Relaxed structures from a DFT study of Zn at the (11-23)[1-100] symmetric tilt grain boundary in hcp Ru

They can include metastable forms and reference structures, such as a clean host or a free molecule. Learned potentials proposed many of the starting structures, and made any amorphous part.

A periodic cell (155 Ru and 1 Zn atoms), relaxed in r2SCAN with the first 21 atoms held:
156
Lattice="7.0255 -5.8839 0 7.0255 5.8839 0 0 0 26.038" pbc="T T T"
Ru 4.684 -3.165 0
Ru 9.367 -3.165 0
Ru 7.025 2.719 0
Ru 1.209 0.243 0.578
Ru 5.892 0.243 0.578
Ru 10.576 0.243 0.578
Ru 6.915 -2.147 1.208
Ru 4.573 3.737 1.208
Ru 9.257 3.737 1.208
Ru 6.079 -4.632 1.687
Ru 3.737 1.252 1.687
Ru 8.42 1.252 1.687
Ru 7.972 -4.632 24.351
Ru 5.631 1.252 24.351
Ru 10.314 1.252 24.351
Ru 7.135 -2.147 24.83
Ru 4.794 3.737 24.83
Ru 9.478 3.737 24.83
Ru 3.475 0.243 25.46
Ru 8.159 0.243 25.46
Ru 12.842 0.243 25.46
Ru 4.518 -1.293 2.036
Ru 9.2 -1.292 2.03
Ru 6.855 4.597 2.033
Ru 8.4 -3.756 2.559
Ru 6.059 2.132 2.56
Ru 10.74 2.132 2.559
Ru 2.163 -0.329 3.08
Ru 6.849 -0.335 3.085
Ru 11.536 -0.329 3.079
Ru 6.059 -2.786 3.6
Ru 3.72 3.099 3.598
Ru 8.401 3.089 3.602
Ru 6.858 -5.275 4.079
Ru 4.515 0.608 4.077
Ru 9.199 0.611 4.083
Ru 3.724 -1.872 4.539
Ru 8.404 -1.871 4.534
Ru 6.068 4.011 4.539
Ru 2.161 1.546 5.032
Ru 6.844 1.543 5.04
Ru 11.528 1.538 5.038
Ru 1.387 -0.913 5.543
Ru 6.064 -0.926 5.523
Ru 10.756 -0.924 5.525
Ru 6.853 -3.405 6.025
Ru 4.509 2.482 6.018
Ru 9.195 2.48 6.021
Ru 3.716 0.001 6.514
Ru 8.403 -0.009 6.519
Ru 13.086 -0.005 6.514
Ru 4.508 -2.477 7
Ru 9.197 -2.452 6.975
Ru 6.851 3.4 7.006
Ru 1.38 0.909 7.475
Ru 6.045 0.937 7.492
Ru 10.77 0.938 7.494
Ru 2.154 -1.544 7.998
Ru 6.84 -1.516 7.961
Ru 11.52 -1.55 7.989
Ru 6.052 -4.025 8.474
Ru 3.736 1.86 8.482
Ru 8.403 1.873 8.482
Ru 4.516 -0.617 8.942
Ru 9.195 -0.583 8.92
Ru 6.86 5.276 8.945
Ru 3.71 -3.101 9.429
Zn 8.374 -3.116 9.388
Ru 6.056 2.784 9.428
Ru 6.843 0.327 9.938
Ru 11.521 0.323 9.932
Ru 2.167 0.302 9.986
Ru 6.039 -2.132 10.473
Ru 10.746 -2.142 10.461
Ru 8.399 3.744 10.472
Ru 6.823 -4.641 11.014
Ru 4.512 1.287 10.997
Ru 9.19 1.27 10.999
Ru 3.752 -1.261 11.333
Ru 8.389 -1.293 11.331
Ru 6.032 4.626 11.333
Ru 4.564 -3.747 11.816
Ru 9.222 -3.716 11.811
Ru 6.913 2.143 11.811
Ru 1.209 -0.251 12.432
Ru 10.594 -0.27 12.418
Ru 5.892 -0.247 12.448
Ru 7.003 -2.725 13.028
Ru 4.711 3.143 13.047
Ru 9.37 3.146 13.025
Ru 3.472 -0.263 13.606
Ru 8.179 -0.251 13.571
Ru 12.846 -0.25 13.604
Ru 9.493 -3.752 14.203
Ru 4.795 -3.744 14.23
Ru 7.14 2.136 14.228
Ru 5.63 -1.26 14.713
Ru 10.32 -1.26 14.701
Ru 7.981 4.627 14.706
Ru 7.196 -4.601 15.055
Ru 4.853 1.278 15.056
Ru 9.533 1.284 15.057
Ru 3.314 -2.135 15.58
Ru 8.005 -2.14 15.57
Ru 5.655 3.746 15.581
Ru 2.519 0.325 16.101
Ru 7.208 0.321 16.095
Ru 11.889 0.325 16.102
Ru 5.651 -3.103 16.617
Ru 10.332 -3.104 16.613
Ru 7.992 2.779 16.614
Ru 4.851 -0.613 17.101
Ru 9.537 -0.617 17.093
Ru 7.193 5.27 17.098
Ru 7.987 -4.015 17.558
Ru 5.646 1.868 17.561
Ru 10.329 1.868 17.564
Ru 2.523 -1.547 18.053
Ru 7.207 -1.548 18.052
Ru 11.89 -1.548 18.054
Ru 3.297 0.922 18.548
Ru 7.983 0.92 18.545
Ru 12.666 0.92 18.549
Ru 4.857 -2.484 19.04
Ru 9.54 -2.484 19.036
Ru 7.199 3.399 19.038
Ru 0.964 -0.004 19.529
Ru 5.648 -0.004 19.529
Ru 10.331 -0.003 19.528
Ru 7.198 -3.409 20.018
Ru 4.856 2.475 20.018
Ru 9.539 2.475 20.018
Ru 3.298 -0.93 20.509
Ru 7.982 -0.931 20.508
Ru 12.666 -0.93 20.509
Ru 2.523 1.54 21.005
Ru 7.207 1.54 21.004
Ru 11.89 1.539 21.005
Ru 5.644 -1.877 21.497
Ru 10.328 -1.876 21.497
Ru 7.986 4.008 21.497
Ru 7.192 -5.278 21.96
Ru 4.851 0.606 21.959
Ru 9.534 0.606 21.959
Ru 7.991 -2.787 22.442
Ru 5.649 3.096 22.442
Ru 10.333 3.096 22.442
Ru 2.519 -0.334 22.957
Ru 7.202 -0.333 22.956
Ru 11.886 -0.333 22.957
Ru 5.652 -3.758 23.479
Ru 3.31 2.125 23.48
Ru 7.994 2.126 23.479
Ru 4.852 -1.293 24.008
Ru 9.535 -1.293 24.007
Ru 7.193 4.591 24.008

A slab (155 Ru and 1 Zn atoms, net moment 0.6 μB), relaxed in r2SCAN with the first 21 atoms held:
156
Lattice="7.0255 -5.8839 0 7.0255 5.8839 0 0 0 37.92" pbc="T T F"
Ru 7.97 -4.627 17.519
Ru 5.629 1.257 17.519
Ru 10.313 1.257 17.519
Ru 7.13 -2.144 17.993
Ru 4.789 3.74 17.993
Ru 9.473 3.74 17.993
Ru 3.472 0.247 18.628
Ru 8.156 0.247 18.628
Ru 12.84 0.247 18.628
Ru 4.683 -3.158 19.201
Ru 9.366 -3.158 19.201
Ru 7.024 2.726 19.201
Ru 1.205 0.25 19.782
Ru 5.889 0.25 19.782
Ru 10.573 0.25 19.782
Ru 6.915 -2.14 20.409
Ru 4.573 3.744 20.409
Ru 9.257 3.744 20.409
Ru 6.074 -4.626 20.891
Ru 3.732 1.258 20.891
Ru 8.415 1.258 20.891
Zn 7.131 -2.811 6.418
Ru 4.86 3.121 6.481
Ru 9.533 3.138 6.492
Ru 3.27 -0.311 6.932
Ru 7.996 -0.303 6.931
Ru 12.634 -0.304 6.965
Ru 4.835 -3.725 7.363
Ru 9.577 -3.679 7.384
Ru 7.21 2.186 7.364
Ru 5.607 -1.178 7.816
Ru 10.298 -1.211 7.803
Ru 7.942 4.659 7.771
Ru 7.232 -4.64 8.248
Ru 4.854 1.281 8.257
Ru 9.568 1.27 8.259
Ru 3.313 -2.153 8.793
Ru 7.982 -2.115 8.809
Ru 5.65 3.717 8.784
Ru 2.501 0.325 9.246
Ru 7.192 0.323 9.241
Ru 11.864 0.328 9.272
Ru 5.642 -3.074 9.723
Ru 10.321 -3.073 9.746
Ru 7.976 2.811 9.745
Ru 7.208 5.29 10.231
Ru 4.861 -0.602 10.255
Ru 9.545 -0.603 10.256
Ru 7.969 -4.01 10.728
Ru 5.634 1.869 10.744
Ru 10.311 1.864 10.74
Ru 2.514 -1.542 11.229
Ru 7.19 -1.542 11.233
Ru 11.88 -1.544 11.235
Ru 3.295 0.929 11.705
Ru 7.978 0.932 11.702
Ru 12.669 0.924 11.704
Ru 4.857 -2.479 12.191
Ru 9.538 -2.477 12.199
Ru 7.196 3.405 12.193
Ru 0.954 0.014 12.696
Ru 5.64 0.005 12.692
Ru 10.325 0.012 12.704
Ru 7.193 -3.397 13.185
Ru 4.851 2.486 13.192
Ru 9.533 2.484 13.186
Ru 3.295 -0.926 13.67
Ru 7.978 -0.923 13.675
Ru 12.661 -0.921 13.672
Ru 2.521 1.545 14.163
Ru 7.202 1.548 14.166
Ru 11.887 1.546 14.162
Ru 5.639 -1.874 14.657
Ru 10.321 -1.873 14.661
Ru 7.981 4.015 14.661
Ru 7.19 -5.275 15.124
Ru 4.847 0.611 15.126
Ru 9.53 0.612 15.129
Ru 7.987 -2.778 15.606
Ru 5.646 3.103 15.608
Ru 10.329 3.106 15.605
Ru 2.513 -0.326 16.123
Ru 7.196 -0.326 16.122
Ru 11.88 -0.327 16.123
Ru 5.648 -3.752 16.641
Ru 3.306 2.131 16.641
Ru 7.99 2.131 16.643
Ru 4.848 -1.286 17.17
Ru 9.532 -1.286 17.171
Ru 7.19 4.597 17.17
Ru 4.514 -1.284 21.235
Ru 9.197 -1.284 21.236
Ru 6.855 4.6 21.235
Ru 8.397 -3.751 21.764
Ru 6.054 2.133 21.764
Ru 10.738 2.133 21.764
Ru 2.165 -0.325 22.285
Ru 6.849 -0.325 22.285
Ru 11.533 -0.325 22.285
Ru 6.06 -2.779 22.797
Ru 3.719 3.105 22.797
Ru 8.402 3.105 22.797
Ru 6.857 -5.274 23.284
Ru 4.515 0.61 23.284
Ru 9.199 0.61 23.284
Ru 3.724 -1.869 23.748
Ru 8.408 -1.869 23.748
Ru 6.066 4.015 23.748
Ru 2.16 1.55 24.238
Ru 6.844 1.55 24.238
Ru 11.527 1.55 24.238
Ru 1.384 -0.917 24.731
Ru 6.068 -0.917 24.731
Ru 10.752 -0.917 24.731
Ru 6.853 -3.392 25.218
Ru 4.511 2.492 25.218
Ru 9.194 2.492 25.218
Ru 3.724 0.007 25.717
Ru 8.407 0.007 25.717
Ru 13.091 0.007 25.717
Ru 4.51 -2.477 26.213
Ru 9.194 -2.477 26.213
Ru 6.852 3.407 26.213
Ru 1.381 0.932 26.687
Ru 6.065 0.932 26.687
Ru 10.748 0.932 26.687
Ru 2.16 -1.534 27.176
Ru 6.843 -1.534 27.176
Ru 11.527 -1.534 27.176
Ru 6.079 -4.006 27.674
Ru 3.737 1.878 27.674
Ru 8.421 1.878 27.674
Ru 4.506 -0.596 28.173
Ru 9.189 -0.596 28.173
Ru 6.848 5.287 28.173
Ru 3.713 -3.075 28.661
Ru 8.397 -3.075 28.661
Ru 6.055 2.809 28.661
Ru 2.178 0.325 29.123
Ru 6.861 0.325 29.123
Ru 11.545 0.325 29.123
Ru 6.091 -2.137 29.664
Ru 10.775 -2.137 29.664
Ru 8.433 3.747 29.664
Ru 6.817 -4.616 30.136
Ru 4.475 1.268 30.136
Ru 9.158 1.268 30.136
Ru 3.74 -1.195 30.556
Ru 8.424 -1.195 30.556
Ru 6.082 4.689 30.556
Ru 4.489 -3.706 30.973
Ru 9.173 -3.706 30.973
Ru 6.831 2.178 30.973
Ru 1.385 -0.274 31.426
Ru 6.068 -0.274 31.426
Ru 10.752 -0.274 31.426

A slab (156 Ru and 1 Zn atoms, net moment 2.3 μB), relaxed in r2SCAN with the first 21 atoms held:
157
Lattice="7.0255 -5.8839 0 7.0255 5.8839 0 0 0 37.92" pbc="T T F"
Ru 7.97 -4.627 17.519
Ru 5.629 1.257 17.519
Ru 10.313 1.257 17.519
Ru 7.13 -2.144 17.993
Ru 4.789 3.74 17.993
Ru 9.473 3.74 17.993
Ru 3.472 0.247 18.628
Ru 8.156 0.247 18.628
Ru 12.84 0.247 18.628
Ru 4.683 -3.158 19.201
Ru 9.366 -3.158 19.201
Ru 7.024 2.726 19.201
Ru 1.205 0.25 19.782
Ru 5.889 0.25 19.782
Ru 10.573 0.25 19.782
Ru 6.915 -2.14 20.409
Ru 4.573 3.744 20.409
Ru 9.257 3.744 20.409
Ru 6.074 -4.626 20.891
Ru 3.732 1.258 20.891
Ru 8.415 1.258 20.891
Zn 5.693 0.611 5.926
Ru 7.193 -2.79 6.483
Ru 4.851 3.11 6.469
Ru 9.544 3.139 6.487
Ru 3.295 -0.296 6.912
Ru 7.96 -0.31 6.932
Ru 12.641 -0.315 6.93
Ru 7.219 2.228 7.332
Ru 4.867 -3.695 7.364
Ru 9.557 -3.669 7.362
Ru 5.604 -1.229 7.761
Ru 10.289 -1.207 7.783
Ru 7.947 4.68 7.78
Ru 9.555 1.263 8.242
Ru 7.217 -4.62 8.257
Ru 4.849 1.292 8.329
Ru 3.306 -2.152 8.785
Ru 7.987 -2.162 8.777
Ru 5.646 3.721 8.777
Ru 2.501 0.334 9.247
Ru 7.188 0.326 9.249
Ru 11.869 0.322 9.248
Ru 5.632 -3.078 9.747
Ru 10.308 -3.066 9.754
Ru 7.985 2.811 9.755
Ru 4.87 -0.603 10.24
Ru 9.547 -0.601 10.239
Ru 7.203 5.271 10.239
Ru 7.972 -4.018 10.745
Ru 10.313 1.872 10.742
Ru 5.641 1.868 10.758
Ru 2.513 -1.542 11.226
Ru 7.193 -1.546 11.222
Ru 11.88 -1.544 11.23
Ru 3.297 0.928 11.7
Ru 7.979 0.928 11.697
Ru 12.665 0.927 11.699
Ru 4.854 -2.48 12.199
Ru 9.538 -2.473 12.203
Ru 7.199 3.413 12.202
Ru 0.958 0.015 12.699
Ru 5.64 0.011 12.699
Ru 10.323 0.012 12.695
Ru 7.192 -3.401 13.187
Ru 4.85 2.485 13.191
Ru 9.534 2.484 13.187
Ru 3.295 -0.926 13.671
Ru 7.977 -0.926 13.669
Ru 12.662 -0.926 13.673
Ru 2.521 1.546 14.163
Ru 7.203 1.546 14.163
Ru 11.887 1.546 14.162
Ru 5.638 -1.873 14.658
Ru 10.322 -1.872 14.66
Ru 7.981 4.01 14.659
Ru 7.189 -5.273 15.127
Ru 4.847 0.611 15.127
Ru 9.53 0.611 15.126
Ru 7.988 -2.779 15.607
Ru 5.646 3.105 15.608
Ru 10.33 3.104 15.607
Ru 2.513 -0.327 16.123
Ru 7.196 -0.327 16.121
Ru 11.88 -0.327 16.122
Ru 5.648 -3.754 16.641
Ru 3.305 2.132 16.642
Ru 7.989 2.131 16.642
Ru 4.848 -1.286 17.171
Ru 9.531 -1.285 17.171
Ru 7.19 4.598 17.17
Ru 4.514 -1.284 21.236
Ru 9.198 -1.284 21.236
Ru 6.856 4.6 21.236
Ru 8.396 -3.751 21.764
Ru 6.055 2.133 21.764
Ru 10.738 2.133 21.764
Ru 2.165 -0.325 22.285
Ru 6.849 -0.325 22.285
Ru 11.533 -0.325 22.285
Ru 6.06 -2.779 22.797
Ru 3.719 3.105 22.797
Ru 8.402 3.105 22.797
Ru 6.857 -5.274 23.284
Ru 4.515 0.61 23.284
Ru 9.198 0.61 23.284
Ru 3.724 -1.869 23.748
Ru 8.408 -1.869 23.748
Ru 6.066 4.015 23.748
Ru 2.16 1.55 24.238
Ru 6.844 1.55 24.238
Ru 11.527 1.55 24.238
Ru 1.384 -0.917 24.731
Ru 6.068 -0.917 24.731
Ru 10.752 -0.917 24.731
Ru 6.853 -3.392 25.218
Ru 4.511 2.492 25.218
Ru 9.195 2.492 25.218
Ru 3.724 0.007 25.717
Ru 8.407 0.007 25.717
Ru 13.091 0.007 25.717
Ru 4.51 -2.477 26.213
Ru 9.194 -2.477 26.213
Ru 6.852 3.407 26.213
Ru 1.381 0.932 26.687
Ru 6.065 0.932 26.687
Ru 10.748 0.932 26.687
Ru 2.16 -1.534 27.176
Ru 6.843 -1.534 27.176
Ru 11.527 -1.534 27.176
Ru 6.079 -4.006 27.674
Ru 3.737 1.878 27.674
Ru 8.421 1.878 27.674
Ru 4.506 -0.597 28.173
Ru 9.189 -0.597 28.173
Ru 6.848 5.287 28.173
Ru 3.713 -3.075 28.661
Ru 8.397 -3.075 28.661
Ru 6.055 2.809 28.661
Ru 2.178 0.325 29.123
Ru 6.861 0.325 29.123
Ru 11.545 0.325 29.123
Ru 6.091 -2.137 29.664
Ru 10.775 -2.137 29.664
Ru 8.433 3.747 29.664
Ru 6.817 -4.616 30.136
Ru 4.475 1.268 30.136
Ru 9.159 1.268 30.136
Ru 3.74 -1.195 30.556
Ru 8.424 -1.195 30.556
Ru 6.082 4.689 30.556
Ru 4.489 -3.706 30.973
Ru 9.173 -3.706 30.973
Ru 6.831 2.178 30.973
Ru 1.385 -0.274 31.426
Ru 6.068 -0.274 31.426
Ru 10.752 -0.274 31.426

A slab (155 Ru and 1 Zn atoms, net moment 2.6 μB), relaxed in r2SCAN with the first 21 atoms held:
156
Lattice="7.0255 -5.8839 0 7.0255 5.8839 0 0 0 37.92" pbc="T T F"
Ru 7.97 -4.627 17.519
Ru 5.629 1.257 17.519
Ru 10.313 1.257 17.519
Ru 7.13 -2.144 17.993
Ru 4.789 3.74 17.993
Ru 9.473 3.74 17.993
Ru 3.472 0.247 18.628
Ru 8.156 0.247 18.628
Ru 12.84 0.247 18.628
Ru 4.683 -3.158 19.201
Ru 9.366 -3.158 19.201
Ru 7.024 2.726 19.201
Ru 1.205 0.25 19.782
Ru 5.889 0.25 19.782
Ru 10.573 0.25 19.782
Ru 6.915 -2.14 20.409
Ru 4.573 3.744 20.409
Ru 9.257 3.744 20.409
Ru 6.074 -4.626 20.891
Ru 3.732 1.258 20.891
Ru 8.415 1.258 20.891
Ru 7.197 -2.757 6.491
Ru 4.855 3.127 6.491
Ru 9.539 3.127 6.491
Ru 3.278 -0.302 6.943
Ru 7.962 -0.302 6.943
Ru 12.645 -0.302 6.943
Ru 4.871 -3.678 7.36
Ru 9.554 -3.678 7.36
Ru 7.213 2.206 7.36
Ru 5.604 -1.213 7.781
Ru 10.288 -1.213 7.781
Ru 7.946 4.671 7.781
Ru 7.219 -4.616 8.257
Ru 4.878 1.268 8.257
Ru 9.561 1.268 8.257
Ru 3.307 -2.156 8.791
Ru 7.99 -2.156 8.791
Ru 5.649 3.727 8.791
Ru 2.5 0.327 9.254
Ru 7.184 0.327 9.254
Ru 11.867 0.327 9.254
Ru 5.635 -3.075 9.743
Ru 10.319 -3.075 9.743
Ru 7.977 2.809 9.743
Ru 4.867 -0.603 10.242
Ru 9.55 -0.603 10.242
Ru 7.208 5.281 10.242
Ru 7.973 -4.014 10.745
Ru 5.631 1.87 10.745
Ru 10.315 1.87 10.745
Ru 2.511 -1.544 11.229
Ru 7.194 -1.544 11.229
Ru 11.878 -1.544 11.229
Ru 3.299 0.928 11.702
Ru 7.982 0.928 11.702
Ru 12.666 0.928 11.701
Ru 4.856 -2.476 12.199
Ru 9.539 -2.476 12.199
Ru 7.197 3.408 12.199
Ru 0.956 0.013 12.697
Ru 5.64 0.012 12.697
Ru 10.323 0.012 12.697
Ru 7.192 -3.4 13.188
Ru 4.851 2.484 13.188
Ru 9.534 2.484 13.188
Ru 3.294 -0.926 13.672
Ru 7.977 -0.926 13.672
Ru 12.661 -0.926 13.672
Ru 2.52 1.545 14.162
Ru 7.204 1.545 14.162
Ru 11.887 1.546 14.162
Ru 5.639 -1.873 14.659
Ru 10.322 -1.873 14.659
Ru 7.981 4.011 14.659
Ru 7.189 -5.273 15.127
Ru 4.847 0.611 15.127
Ru 9.531 0.611 15.127
Ru 7.988 -2.779 15.607
Ru 5.646 3.105 15.607
Ru 10.33 3.105 15.607
Ru 2.513 -0.326 16.122
Ru 7.196 -0.327 16.122
Ru 11.88 -0.327 16.122
Ru 5.647 -3.753 16.642
Ru 3.305 2.132 16.642
Ru 7.989 2.131 16.642
Ru 4.848 -1.285 17.17
Ru 9.532 -1.286 17.17
Ru 7.19 4.598 17.171
Ru 4.514 -1.285 21.234
Ru 9.197 -1.283 21.236
Ru 6.856 4.601 21.235
Ru 8.396 -3.751 21.763
Ru 6.055 2.134 21.765
Ru 10.738 2.131 21.764
Ru 2.166 -0.329 22.289
Ru 6.849 -0.323 22.283
Ru 11.531 -0.325 22.285
Ru 6.061 -2.777 22.796
Ru 3.717 3.105 22.799
Ru 8.401 3.111 22.796
Ru 6.855 -5.275 23.284
Ru 4.516 0.611 23.284
Ru 9.199 0.613 23.283
Ru 3.724 -1.867 23.746
Ru 8.406 -1.868 23.745
Ru 6.064 4.015 23.749
Ru 2.158 1.552 24.238
Ru 6.845 1.551 24.238
Ru 11.527 1.553 24.235
Ru 1.385 -0.915 24.733
Ru 6.067 -0.917 24.727
Ru 10.75 -0.924 24.737
Ru 6.852 -3.391 25.218
Ru 4.509 2.49 25.222
Ru 9.196 2.487 25.223
Ru 3.72 0.005 25.717
Ru 8.408 0.01 25.717
Ru 13.092 0.006 25.718
Ru 4.509 -2.48 26.205
Ru 9.196 -2.475 26.209
Ru 6.849 3.408 26.21
Ru 1.382 0.936 26.696
Ru 6.065 0.928 26.692
Ru 10.747 0.927 26.69
Ru 2.155 -1.523 27.188
Ru 6.842 -1.533 27.168
Ru 11.529 -1.537 27.173
Ru 6.079 -4.004 27.675
Ru 3.724 1.878 27.676
Ru 8.416 1.88 27.668
Ru 4.505 -0.591 28.169
Ru 9.192 -0.604 28.184
Ru 6.849 5.294 28.185
Ru 8.395 -3.042 28.631
Ru 3.716 -3.081 28.661
Ru 6.054 2.815 28.651
Ru 2.183 0.305 29.131
Ru 6.85 0.33 29.137
Ru 11.555 0.333 29.115
Ru 6.09 -2.134 29.648
Ru 10.752 -2.14 29.656
Ru 8.454 3.736 29.673
Ru 4.519 1.24 30.109
Ru 9.162 1.265 30.127
Ru 6.79 -4.624 30.15
Ru 3.757 -1.203 30.533
Ru 8.429 -1.166 30.555
Ru 6.059 4.676 30.571
Ru 4.483 -3.705 30.972
Ru 6.84 2.188 30.969
Zn 9.196 -3.712 31.076
Ru 1.319 -0.33 31.422
Ru 6.081 -0.291 31.441
Ru 10.753 -0.264 31.418
